Relaxed structures from a DFT study of interstitial H in amorphous In2O3

They can include metastable forms and reference structures, such as a clean host or a free molecule. Learned potentials proposed many of the starting structures, and made any amorphous part.

A periodic cell (HIn72O108, charge +1), relaxed in r2SCAN:
181
Lattice="13.4364 0 0 0 13.4364 0 0 0 13.4364" pbc="T T T"
O 12.634 11.996 0.086
O 1.9 3.747 0.168
O 11.141 4.046 0.236
In 7.334 9.691 0.346
O 2.76 11.442 0.305
O 12.394 1.674 0.383
O 8.444 2.177 0.421
O 6.395 7.663 0.483
In 2.279 9.206 0.532
O 11.067 7.009 0.616
O 0.211 9.411 0.629
In 6.873 3.567 0.664
O 1.895 7.097 0.847
In 13.282 3.816 1.001
O 8.096 5.351 1.062
O 9.354 13.044 1.063
O 5.57 10.678 1.242
O 10.731 10.469 1.316
In 13.172 7.22 1.365
In 2.676 13.119 1.516
In 3.615 3.761 1.59
O 6.665 0.479 1.688
In 10.368 5.321 1.675
In 10.082 8.546 1.779
In 12.757 10.77 2.012
O 4.657 5.763 2.148
O 8.08 10.37 2.197
O 3.257 1.744 2.317
O 5.654 3.273 2.262
In 6.797 6.637 2.273
In 12.413 0.913 2.412
In 8.686 1.224 2.358
O 0.982 0.146 2.541
O 12.561 5.441 2.494
O 3.062 8.861 2.475
In 6.648 12.053 2.604
O 11.993 8.59 2.714
O 0.009 2.78 2.821
O 2.083 4.666 2.804
O 10.603 1.876 2.908
In 2.754 6.64 2.925
In 9.839 11.673 2.877
H 4.872 5.332 2.997
O 8.684 7.551 2.961
In 4.823 9.709 3.014
O 11.825 12.425 3.048
O 4.335 12.739 2.978
In 5.242 1.407 3.192
O 0.91 7.605 3.439
O 9.732 4.758 3.456
O 5.938 8.088 3.662
O 0.599 10.992 3.699
O 8.404 12.916 3.663
In 1.682 1.786 3.753
O 7.817 2.226 4
In 0.239 4.558 4.1
O 6.883 5.603 4.142
In 7.791 9.246 4.134
In 1.741 9.391 4.17
O 9.751 10.013 4.214
O 6.23 10.81 4.226
In 12.451 7.649 4.509
In 10.268 3.119 4.594
In 8.934 6.204 4.787
O 3.608 10.209 4.806
O 4.758 2.743 4.91
O 3.624 6.195 4.891
O 5.962 0.256 4.971
O 0.22 0.919 5.035
In 6.793 3.708 5.085
In 4.575 12.073 5.062
In 13.168 12.367 5.076
O 1.658 3.302 5.296
In 7.998 0.578 5.417
O 10.799 6.831 5.449
In 5.663 6.808 5.498
O 12.1 3.759 5.564
O 0.025 6.086 5.571
O 7.861 7.88 5.771
O 12.72 9.325 5.806
O 11.194 12.26 5.75
O 8.816 4.311 5.894
In 10.876 10.238 5.885
O 9.784 1.606 6.034
In 3.526 4.263 5.989
O 1.904 8.692 6.156
O 3.477 13.385 6.313
In 13.405 2.358 6.521
O 5.612 4.886 6.497
In 5.062 1.323 6.622
In 3.864 9.399 6.829
O 6.955 2.346 6.92
In 1.438 6.77 6.907
O 8.39 12.684 6.942
In 11.651 5.63 7.014
O 5.108 11.137 7.012
O 4.96 7.746 7.231
O 0.253 11.933 7.154
In 10.459 13.419 7.309
In 0.642 9.921 7.446
In 9.028 2.958 7.532
O 9.836 10.026 7.593
O 4.111 2.817 7.737
O 2.63 5.297 7.699
In 8.812 8.255 7.717
O 12.213 1.179 7.8
In 6.945 11.612 7.96
O 10.484 6.976 8.224
O 2.65 10.475 8.242
In 3.575 12.348 8.165
O 0.964 2.871 8.273
In 5.973 3.906 8.336
O 10.716 4.106 8.302
O 13.306 6.087 8.323
O 7.75 6.594 8.33
O 5.443 13.357 8.565
O 1.886 7.996 8.701
O 7.059 9.526 8.691
O 9.69 1.395 8.889
O 2.006 0.068 9.043
O 12.781 9.446 8.985
In 13.271 13.122 8.95
In 2.73 2.088 9.099
O 8.017 4.001 9.098
In 6.129 7.551 9.084
O 11.071 12.336 9.157
In 9.361 5.655 9.334
In 3.266 6.412 9.393
In 10.936 10.255 9.397
In 0.795 4.516 9.495
O 5.12 5.439 9.528
In 11.514 2.518 9.624
O 7.902 12.001 9.789
In 0.111 7.68 9.898
O 4.336 8.118 10.062
O 5.898 2.715 10.213
O 9.405 8.997 10.158
In 2.838 9.559 10.241
In 9.421 13.325 10.295
O 12.933 1.187 10.47
In 5.729 0.568 10.553
O 2.641 3.611 10.596
O 12.58 4.059 10.63
O 1.549 6.141 10.642
In 7.728 10.124 10.677
O 3.733 11.442 10.664
O 3.671 1.074 10.84
In 7.982 2.978 10.92
O 0.406 12.098 10.926
O 6.863 7.303 11.098
O 10.042 2.988 11.218
In 2.344 12.87 11.158
O 7.773 0.911 11.315
O 12.136 7.265 11.312
O 1.133 9.078 11.3
In 4.973 4.333 11.364
O 9.657 6.054 11.419
O 11.261 10.251 11.656
In 10.419 8.213 11.825
O 10.627 0.147 12.017
In 11.65 5.311 11.978
O 6.176 9.826 11.995
In 13.286 10.437 12.137
O 7.008 4.417 12.172
O 4.005 5.988 12.226
In 5.117 7.803 12.152
In 13.002 0.283 12.325
In 2.786 2.341 12.323
O 5.657 12.956 12.398
O 3.641 9.208 12.485
In 7.919 6.426 12.642
O 8.395 11.32 12.562
In 1.958 5.744 12.667
In 4.641 11.142 12.698
O 1.767 0.58 12.881
In 10.428 2.116 13.068
O 4.593 3.161 13.13
In 10.433 11.73 13.095
O 13.367 5.568 13.239
In 7.58 13.31 13.187
O 8.941 8.383 13.284

A periodic cell (HIn72O108, charge +1), relaxed in HSE06:
181
Lattice="13.4364 0 0 0 13.4364 0 0 0 13.4364" pbc="T T T"
O 12.621 11.999 0.064
O 1.851 3.755 0.156
O 11.162 4.051 0.228
In 7.34 9.677 0.348
O 12.368 1.655 0.381
O 2.81 11.455 0.39
O 8.521 2.204 0.49
O 6.414 7.661 0.489
O 11.077 6.992 0.645
In 2.293 9.226 0.576
O 0.237 9.448 0.637
In 7.006 3.604 0.73
O 1.885 7.118 0.857
In 13.287 3.835 1.004
O 8.135 5.396 1.069
O 9.351 13.017 1.063
O 10.748 10.454 1.319
O 5.585 10.655 1.255
In 13.183 7.222 1.386
In 3.616 3.732 1.542
In 2.744 13.103 1.606
O 6.698 0.437 1.663
In 10.405 5.31 1.687
In 10.103 8.533 1.771
In 12.767 10.783 2.009
O 4.673 5.767 2.13
O 5.642 3.262 2.161
O 8.092 10.353 2.192
In 6.803 6.651 2.284
In 12.423 0.908 2.395
In 8.711 1.19 2.372
O 3.302 1.732 2.351
O 1.007 0.164 2.523
O 12.593 5.428 2.5
O 3.084 8.855 2.499
In 6.659 12.032 2.598
O 12.008 8.564 2.72
O 0.008 2.778 2.812
O 2.111 4.659 2.776
In 2.771 6.629 2.914
In 9.847 11.66 2.864
O 10.608 1.829 2.975
H 4.867 5.332 2.975
O 8.707 7.553 2.961
In 4.845 9.697 3.03
O 11.832 12.426 3.026
O 4.393 12.746 3.007
In 5.338 1.44 3.206
O 9.734 4.709 3.436
O 0.938 7.605 3.459
In 1.692 1.804 3.731
O 5.968 8.089 3.672
O 0.585 10.975 3.724
O 8.415 12.896 3.663
O 7.628 2.151 3.934
In 0.275 4.562 4.101
O 6.904 5.596 4.141
In 7.818 9.239 4.135
In 1.757 9.391 4.181
O 9.755 10.035 4.227
O 6.25 10.797 4.221
In 12.47 7.645 4.523
In 10.34 3.124 4.612
O 3.686 6.176 4.843
In 8.955 6.183 4.761
O 3.619 10.214 4.811
O 4.783 2.765 4.907
O 5.959 0.246 5.017
O 0.29 0.904 5.048
In 6.81 3.709 5.106
In 4.602 12.067 5.074
In 13.189 12.373 5.095
O 1.682 3.312 5.268
In 7.986 0.554 5.401
O 10.834 6.748 5.411
In 5.681 6.801 5.497
O 12.138 3.747 5.56
O 0.049 6.084 5.572
O 7.908 7.863 5.758
O 12.7 9.3 5.829
O 11.221 12.264 5.759
O 8.824 4.277 5.859
In 10.886 10.254 5.885
O 9.738 1.612 6.008
In 3.544 4.29 5.965
O 1.906 8.702 6.17
O 3.498 13.383 6.317
In 13.425 2.345 6.508
O 5.63 4.893 6.508
In 5.048 1.349 6.603
In 3.87 9.411 6.829
O 6.935 2.365 6.94
In 1.414 6.781 6.934
O 8.382 12.69 6.943
In 11.651 5.627 7.025
O 5.113 11.144 7.015
O 5.007 7.79 7.206
O 0.254 11.915 7.16
In 10.446 13.43 7.291
In 8.998 2.956 7.525
In 0.64 9.915 7.458
O 9.854 9.993 7.581
O 4.101 2.815 7.733
O 2.675 5.353 7.652
In 8.799 8.254 7.709
O 12.206 1.173 7.765
In 6.93 11.648 7.985
In 3.57 12.358 8.149
O 0.943 2.913 8.238
O 10.443 6.948 8.194
O 2.667 10.476 8.25
O 10.69 4.099 8.28
O 13.296 6.077 8.335
In 5.943 3.911 8.352
O 7.729 6.638 8.381
O 5.434 13.325 8.615
O 1.865 7.992 8.711
O 7.039 9.559 8.723
O 9.683 1.398 8.867
In 13.24 13.127 8.937
O 1.985 0.077 9.007
O 12.761 9.434 8.972
In 2.691 2.099 9.061
O 8.003 4.006 9.097
In 6.108 7.595 9.104
O 11.055 12.341 9.132
In 9.337 5.656 9.329
In 3.24 6.39 9.407
In 10.93 10.271 9.382
In 0.737 4.502 9.533
In 11.474 2.529 9.613
O 5.075 5.408 9.559
O 7.945 12.012 9.782
In 0.107 7.692 9.911
O 4.305 8.103 10.069
O 5.894 2.732 10.233
O 9.393 9.04 10.159
In 2.832 9.561 10.244
In 9.422 13.354 10.293
O 12.862 1.182 10.449
In 5.692 0.596 10.58
O 2.494 3.581 10.551
O 12.506 4.079 10.63
O 1.531 6.139 10.653
In 7.723 10.168 10.686
O 3.68 11.43 10.721
O 3.643 1.095 10.799
In 7.959 2.976 10.916
O 0.385 12.11 10.903
O 6.799 7.237 11.123
In 2.319 12.896 11.109
O 10.003 2.949 11.21
O 7.754 0.916 11.337
O 12.112 7.281 11.299
O 1.119 9.107 11.279
In 5.011 4.358 11.416
O 9.648 6.061 11.407
O 11.267 10.256 11.65
In 10.406 8.24 11.792
O 10.598 0.134 12.019
In 11.648 5.35 11.998
O 6.182 9.817 12.003
In 13.284 10.454 12.13
O 7.023 4.389 12.224
O 3.984 5.992 12.241
In 5.099 7.8 12.177
In 12.991 0.286 12.306
In 2.699 2.359 12.268
O 5.663 12.927 12.38
O 3.637 9.205 12.52
In 7.928 6.443 12.643
O 8.397 11.303 12.573
In 1.946 5.761 12.682
In 4.635 11.135 12.712
O 1.708 0.596 12.793
In 10.44 2.12 13.049
O 4.474 3.154 13.064
In 10.435 11.722 13.097
O 13.362 5.599 13.247
In 7.58 13.274 13.178
O 8.958 8.378 13.272

A periodic cell (HIn72O108, charge +1), relaxed in r2SCAN:
181
Lattice="13.4364 0 0 0 13.4364 0 0 0 13.4364" pbc="T T T"
O 12.623 12.029 0.096
O 1.952 3.768 0.232
O 11.11 4.041 0.273
In 7.339 9.688 0.342
O 2.752 11.484 0.263
O 12.398 1.693 0.392
O 8.432 2.127 0.408
O 6.411 7.675 0.461
In 2.252 9.235 0.5
In 6.868 3.531 0.633
O 11.066 6.987 0.625
O 0.193 9.444 0.635
O 1.86 7.144 0.832
In 13.286 3.812 1.05
O 8.052 5.325 1.069
O 9.358 13.029 1.075
O 5.57 10.682 1.227
O 10.739 10.459 1.32
In 13.179 7.211 1.407
In 2.671 13.144 1.513
O 6.663 0.455 1.692
In 3.716 3.869 1.688
In 10.328 5.33 1.692
O 4.523 5.832 1.8
In 10.089 8.533 1.791
In 12.761 10.77 2.035
In 6.53 6.477 2.206
O 8.079 10.372 2.186
O 3.271 1.785 2.312
O 5.73 3.252 2.293
In 12.42 0.905 2.406
In 8.686 1.208 2.364
O 12.538 5.46 2.548
O 3.021 8.914 2.45
O 0.99 0.164 2.563
In 6.653 12.037 2.611
O 12.012 8.586 2.731
O 10.607 1.837 2.921
O 13.423 2.785 2.862
O 2.058 4.679 2.862
In 2.862 6.628 2.873
O 8.682 7.513 2.925
In 9.842 11.665 2.876
In 4.797 9.713 2.985
O 4.311 12.733 2.98
O 11.833 12.42 3.063
In 5.237 1.391 3.182
O 9.738 4.694 3.451
O 0.944 7.544 3.471
O 5.914 8.065 3.579
O 0.604 10.978 3.732
O 8.402 12.895 3.671
In 1.697 1.834 3.751
O 7.84 2.189 4.015
In 0.269 4.607 4.128
O 6.942 5.559 4.076
In 7.783 9.189 4.055
In 1.725 9.347 4.182
O 9.733 9.997 4.206
O 6.207 10.775 4.212
In 12.456 7.631 4.525
In 10.302 3.091 4.604
In 8.947 6.182 4.716
O 3.713 6.237 4.843
O 3.591 10.182 4.818
O 4.757 2.734 4.905
O 5.953 0.238 4.97
In 6.805 3.687 5.037
O 0.292 0.934 5.082
In 4.569 12.055 5.062
In 13.194 12.392 5.081
O 1.683 3.343 5.328
In 7.994 0.558 5.425
In 5.744 6.775 5.357
O 10.78 6.828 5.449
O 12.115 3.767 5.586
O 0.015 6.102 5.652
O 7.781 7.848 5.738
O 12.704 9.317 5.819
O 11.218 12.262 5.759
In 3.566 4.315 5.93
O 8.83 4.298 5.881
In 10.866 10.245 5.865
O 9.791 1.59 6.042
O 1.876 8.68 6.211
O 3.49 13.357 6.336
In 0.003 2.388 6.548
O 5.664 4.904 6.452
In 5.045 1.331 6.61
In 3.802 9.426 6.829
O 6.947 2.336 6.908
O 8.397 12.661 6.94
In 11.648 5.615 7.019
In 1.394 6.773 7.036
O 5.101 11.085 7.022
O 4.853 7.636 7.186
O 0.255 11.955 7.172
H 4.176 6.893 7.275
In 10.476 13.424 7.311
In 9.023 2.958 7.517
In 0.601 9.941 7.454
O 2.99 5.634 7.615
O 9.82 9.999 7.569
O 4.108 2.849 7.723
In 8.802 8.224 7.675
O 12.232 1.209 7.816
In 6.95 11.582 7.947
O 10.481 6.962 8.22
In 3.572 12.349 8.201
O 1.031 3.001 8.259
In 5.981 3.913 8.3
O 10.714 4.098 8.319
O 7.75 6.575 8.322
O 2.621 10.482 8.255
O 13.312 6.035 8.398
O 5.452 13.329 8.57
O 7.03 9.469 8.668
O 1.893 7.978 8.819
O 9.675 1.382 8.885
O 12.762 9.439 8.997
In 13.284 13.143 8.963
O 2.017 0.11 9.058
In 2.746 2.128 9.116
O 8.017 3.998 9.082
O 11.079 12.34 9.149
In 6.159 7.487 9.164
In 9.37 5.642 9.346
In 10.912 10.26 9.377
O 5.156 5.437 9.52
In 11.463 2.503 9.647
In 0.691 4.465 9.66
In 3.233 6.352 9.668
O 7.941 11.949 9.757
In 0.1 7.702 9.959
O 4.364 8.138 10.034
O 9.398 8.99 10.141
O 5.894 2.705 10.185
In 2.84 9.563 10.249
In 9.418 13.306 10.296
In 5.716 0.562 10.55
O 12.942 1.22 10.471
O 2.618 3.637 10.621
O 3.726 11.466 10.644
O 12.477 4.026 10.74
O 1.426 6.116 10.746
In 7.717 10.099 10.664
O 3.672 1.11 10.867
In 7.971 2.947 10.888
O 0.412 12.132 10.937
O 6.879 7.297 11.139
O 10.005 2.957 11.225
In 2.352 12.899 11.19
O 7.759 0.879 11.291
O 1.134 9.121 11.338
In 5.038 4.33 11.361
O 9.657 6.069 11.425
O 12.134 7.291 11.372
O 11.25 10.278 11.64
In 10.41 8.244 11.818
O 10.628 0.152 12.015
O 3.924 6.04 11.961
O 6.174 9.834 11.987
O 7.048 4.41 12.146
In 11.625 5.356 12.068
In 13.269 10.475 12.149
In 5.125 7.82 12.177
In 13.001 0.311 12.327
In 2.831 2.375 12.384
O 5.648 12.969 12.401
O 3.642 9.22 12.472
O 8.392 11.326 12.556
In 1.967 5.728 12.748
In 7.943 6.426 12.681
In 4.645 11.155 12.694
O 1.771 0.622 12.9
In 10.424 2.121 13.076
O 4.655 3.207 13.135
In 10.43 11.736 13.103
In 7.58 13.311 13.188
O 13.363 5.54 13.297
O 8.955 8.393 13.284

A periodic cell (HIn72O108, charge +1), relaxed in HSE06:
181
Lattice="13.4364 0 0 0 13.4364 0 0 0 13.4364" pbc="T T T"
O 12.609 12.037 0.075
O 1.918 3.777 0.217
O 11.123 4.043 0.253
In 7.344 9.665 0.349
O 12.377 1.679 0.389
O 2.807 11.491 0.356
O 8.495 2.142 0.46
O 6.416 7.67 0.481
In 2.267 9.251 0.552
O 0.223 9.492 0.642
In 6.961 3.542 0.666
O 11.078 6.97 0.652
O 1.84 7.156 0.836
In 13.297 3.822 1.047
O 8.061 5.353 1.079
O 9.357 13.003 1.076
O 5.584 10.656 1.24
O 10.754 10.444 1.323
In 13.188 7.2 1.427
In 3.715 3.856 1.638
In 2.732 13.142 1.582
O 6.692 0.42 1.666
In 10.367 5.31 1.697
O 4.51 5.826 1.799
In 10.116 8.519 1.783
In 12.768 10.782 2.036
O 5.712 3.25 2.207
In 6.501 6.46 2.212
O 8.089 10.354 2.181
O 3.309 1.777 2.343
In 12.428 0.9 2.392
In 8.706 1.18 2.376
O 1.01 0.18 2.541
O 12.566 5.436 2.542
O 3.049 8.896 2.478
In 6.657 12.019 2.602
O 12.033 8.563 2.733
O 13.423 2.779 2.849
O 2.068 4.672 2.846
In 2.866 6.61 2.881
O 8.731 7.52 2.943
In 9.845 11.652 2.862
O 10.609 1.795 2.981
In 4.824 9.692 3
O 11.835 12.42 3.043
O 4.371 12.749 3.005
In 5.324 1.423 3.196
O 9.737 4.644 3.425
O 0.966 7.551 3.492
O 5.944 8.053 3.587
In 1.704 1.848 3.729
O 8.408 12.876 3.666
O 0.585 10.964 3.76
O 7.65 2.112 3.953
In 7.81 9.176 4.05
In 0.297 4.607 4.127
O 6.953 5.549 4.075
In 1.744 9.354 4.187
O 9.731 10.024 4.225
O 6.226 10.76 4.202
In 12.474 7.638 4.542
In 10.372 3.097 4.618
In 8.966 6.161 4.682
O 3.752 6.225 4.827
O 3.603 10.191 4.82
O 4.782 2.758 4.904
O 5.951 0.227 5.018
O 0.348 0.92 5.087
In 6.823 3.687 5.063
In 4.594 12.052 5.069
In 13.211 12.397 5.104
O 1.707 3.346 5.306
In 7.984 0.533 5.407
O 10.816 6.745 5.404
In 5.768 6.769 5.366
O 12.153 3.753 5.58
O 0.038 6.101 5.649
O 7.806 7.828 5.731
O 8.835 4.265 5.843
O 12.674 9.301 5.847
O 11.241 12.269 5.773
In 3.581 4.335 5.916
In 10.865 10.266 5.874
O 9.747 1.597 6.014
O 1.872 8.703 6.218
O 3.511 13.358 6.338
In 0.027 2.373 6.534
O 5.676 4.912 6.465
In 5.032 1.358 6.586
In 3.802 9.447 6.829
O 6.928 2.358 6.929
O 8.387 12.669 6.942
In 11.653 5.618 7.024
In 1.387 6.786 7.044
O 5.109 11.091 7.019
O 4.852 7.664 7.17
O 0.259 11.942 7.182
In 10.463 0.003 7.296
H 4.181 6.927 7.26
In 9 2.959 7.506
In 0.595 9.937 7.467
O 2.989 5.661 7.598
O 9.828 9.971 7.566
O 4.099 2.846 7.721
In 8.776 8.229 7.671
O 12.228 1.202 7.785
In 6.932 11.62 7.973
O 1.006 3.014 8.238
O 10.434 6.942 8.181
In 3.568 12.363 8.184
In 5.957 3.917 8.314
O 10.693 4.097 8.29
O 2.638 10.492 8.264
O 13.303 6.044 8.392
O 7.724 6.621 8.376
O 5.445 13.291 8.622
O 7.011 9.502 8.71
O 1.871 7.988 8.816
O 9.673 1.389 8.862
O 2.003 0.119 9.033
O 12.739 9.431 8.986
In 13.259 13.149 8.956
In 2.716 2.139 9.091
O 8.01 4.006 9.075
O 11.064 12.344 9.129
In 6.144 7.526 9.213
In 9.352 5.647 9.337
In 10.903 10.274 9.369
O 5.122 5.422 9.536
In 11.443 2.518 9.626
In 0.664 4.469 9.655
In 3.22 6.352 9.659
O 7.975 11.972 9.752
In 0.097 7.716 9.966
O 4.335 8.132 10.049
O 5.896 2.724 10.198
O 9.382 9.034 10.156
In 2.832 9.569 10.255
In 9.424 13.339 10.292
O 12.875 1.211 10.457
In 5.695 0.587 10.573
O 2.501 3.61 10.59
O 12.431 4.058 10.703
O 1.423 6.121 10.736
In 7.716 10.159 10.682
O 3.68 11.453 10.707
O 3.66 1.129 10.833
In 7.961 2.947 10.875
O 0.401 12.147 10.924
In 2.337 12.927 11.147
O 9.984 2.923 11.208
O 6.798 7.198 11.183
O 7.748 0.89 11.309
O 12.109 7.296 11.349
O 1.117 9.148 11.312
In 5.076 4.366 11.395
O 9.647 6.072 11.412
O 11.26 10.277 11.642
In 10.4 8.262 11.793
O 10.597 0.141 12.018
O 3.902 6.038 11.975
O 6.183 9.813 11.997
In 11.626 5.374 12.065
In 13.273 10.493 12.147
O 7.068 4.375 12.182
In 5.099 7.809 12.219
In 13.003 0.316 12.317
In 2.78 2.395 12.337
O 5.667 12.934 12.382
O 3.634 9.215 12.512
O 8.396 11.308 12.569
In 1.95 5.744 12.746
In 7.954 6.433 12.693
In 4.642 11.145 12.71
O 1.739 0.637 12.831
In 10.433 2.123 13.053
O 4.575 3.218 13.083
In 10.434 11.729 13.105
In 7.587 13.282 13.181
O 13.355 5.552 13.292
O 8.969 8.378 13.277

A periodic cell (HIn72O108, charge +1), relaxed in r2SCAN:
181
Lattice="13.4364 0 0 0 13.4364 0 0 0 13.4364" pbc="T T T"
O 12.626 12.031 0.092
O 1.939 3.76 0.239
O 11.09 4.04 0.278
In 7.341 9.687 0.343
O 2.749 11.474 0.272
O 12.388 1.693 0.386
O 8.425 2.124 0.41
O 6.412 7.669 0.458
In 2.263 9.229 0.522
In 6.87 3.538 0.629
O 11.058 6.98 0.626
O 0.202 9.441 0.63
O 1.853 7.136 0.849
In 13.255 3.801 1.042
O 8.041 5.332 1.061
O 9.368 13.03 1.07
O 5.572 10.672 1.237
O 10.746 10.454 1.311
In 13.171 7.203 1.41
In 2.67 13.135 1.512
O 6.668 0.438 1.692
In 3.719 3.857 1.682
In 10.293 5.334 1.691
O 4.524 5.823 1.803
In 10.087 8.534 1.79
In 12.766 10.759 2.035
In 6.527 6.48 2.228
O 8.088 10.364 2.185
O 3.268 1.77 2.299
O 5.73 3.234 2.28
In 12.411 0.897 2.399
In 8.687 1.203 2.363
O 3.03 8.898 2.464
O 0.98 0.149 2.551
O 12.535 5.455 2.554
In 6.66 12.024 2.62
O 12.016 8.579 2.726
O 10.607 1.835 2.919
O 13.42 2.777 2.852
O 2.084 4.657 2.891
In 2.864 6.618 2.879
O 8.684 7.502 2.919
In 9.846 11.66 2.868
In 4.806 9.699 3.003
O 4.309 12.721 2.98
O 11.837 12.41 3.061
In 5.239 1.365 3.164
O 9.717 4.69 3.453
O 0.949 7.54 3.481
O 5.918 8.057 3.606
In 1.686 1.811 3.732
O 0.613 10.969 3.73
O 8.412 12.89 3.669
O 7.849 2.186 4.014
In 0.265 4.59 4.121
O 6.922 5.581 4.117
In 7.792 9.18 4.064
In 1.737 9.341 4.198
O 9.749 9.987 4.191
O 6.22 10.767 4.22
In 12.463 7.615 4.52
In 10.299 3.088 4.603
In 8.944 6.186 4.73
O 3.698 6.204 4.845
O 3.603 10.16 4.835
O 4.779 2.69 4.87
O 5.96 0.216 4.966
In 6.821 3.688 5.033
O 0.274 0.932 5.069
In 4.564 12.039 5.064
In 13.192 12.388 5.068
O 1.682 3.31 5.313
In 7.997 0.552 5.423
In 5.721 6.799 5.44
O 10.802 6.798 5.444
O 12.118 3.757 5.583
O 0.032 6.08 5.654
O 7.844 7.858 5.744
In 3.582 4.239 5.776
O 12.715 9.309 5.809
O 11.222 12.254 5.759
O 8.833 4.294 5.887
In 10.874 10.234 5.854
O 9.794 1.585 6.043
O 1.884 8.678 6.226
O 3.476 13.357 6.315
O 5.629 4.862 6.44
In 0.002 2.377 6.548
In 5.056 1.302 6.613
O 6.949 2.323 6.898
In 3.864 9.366 6.854
O 8.402 12.657 6.941
In 11.651 5.596 7.024
In 1.371 6.799 7.036
O 5.093 11.106 7.029
O 4.923 7.66 7.202
O 0.264 11.97 7.164
H 3.772 6.241 7.333
In 10.477 13.417 7.309
In 0.615 9.963 7.433
In 9.015 2.949 7.518
O 3.029 5.616 7.556
O 9.851 9.996 7.571
O 4.092 2.834 7.686
In 8.818 8.23 7.69
O 12.231 1.209 7.821
In 6.945 11.586 7.94
O 1.046 3.029 8.24
O 10.496 6.951 8.229
In 3.559 12.338 8.174
In 5.952 3.899 8.291
O 10.707 4.088 8.323
O 7.754 6.583 8.323
O 2.629 10.456 8.255
O 13.337 6.006 8.399
O 5.429 13.351 8.559
O 7.053 9.495 8.663
O 1.924 7.909 8.831
O 9.67 1.374 8.885
O 2.015 0.107 9.046
O 12.787 9.422 8.974
In 13.282 13.144 8.964
In 2.75 2.124 9.099
O 7.997 3.996 9.072
In 6.113 7.516 9.068
O 11.081 12.338 9.151
In 9.354 5.642 9.344
In 10.94 10.256 9.374
O 5.096 5.428 9.501
In 11.447 2.496 9.654
In 0.676 4.434 9.699
In 3.232 6.398 9.766
O 7.9 11.972 9.768
In 0.102 7.692 9.959
O 4.37 8.176 10.06
O 9.407 9.002 10.134
O 5.878 2.705 10.176
In 2.842 9.588 10.256
In 9.404 13.299 10.294
In 5.71 0.552 10.545
O 12.951 1.23 10.468
O 2.596 3.628 10.614
In 7.715 10.1 10.653
O 3.733 11.478 10.654
O 12.451 4.02 10.759
O 1.403 6.099 10.774
O 3.668 1.117 10.86
In 7.957 2.946 10.877
O 0.413 12.131 10.93
O 6.858 7.284 11.089
O 9.987 2.955 11.223
In 2.351 12.907 11.177
O 7.749 0.885 11.293
O 1.133 9.118 11.317
In 5.035 4.336 11.354
O 9.647 6.074 11.422
O 12.131 7.292 11.369
O 11.265 10.276 11.633
In 10.406 8.248 11.812
O 10.628 0.153 12.004
O 3.913 6.051 11.963
O 6.181 9.843 11.991
O 7.04 4.411 12.139
In 11.606 5.365 12.08
In 5.141 7.839 12.161
In 13.282 10.474 12.152
In 13.001 0.312 12.323
In 2.822 2.374 12.38
O 5.643 12.971 12.406
O 3.642 9.221 12.486
O 8.399 11.329 12.55
In 7.92 6.438 12.661
In 4.644 11.156 12.706
In 1.959 5.719 12.774
O 1.767 0.618 12.894
In 10.412 2.118 13.071
O 4.641 3.217 13.124
In 10.436 11.735 13.096
In 7.58 13.307 13.186
O 13.35 5.536 13.303
O 8.953 8.395 13.275
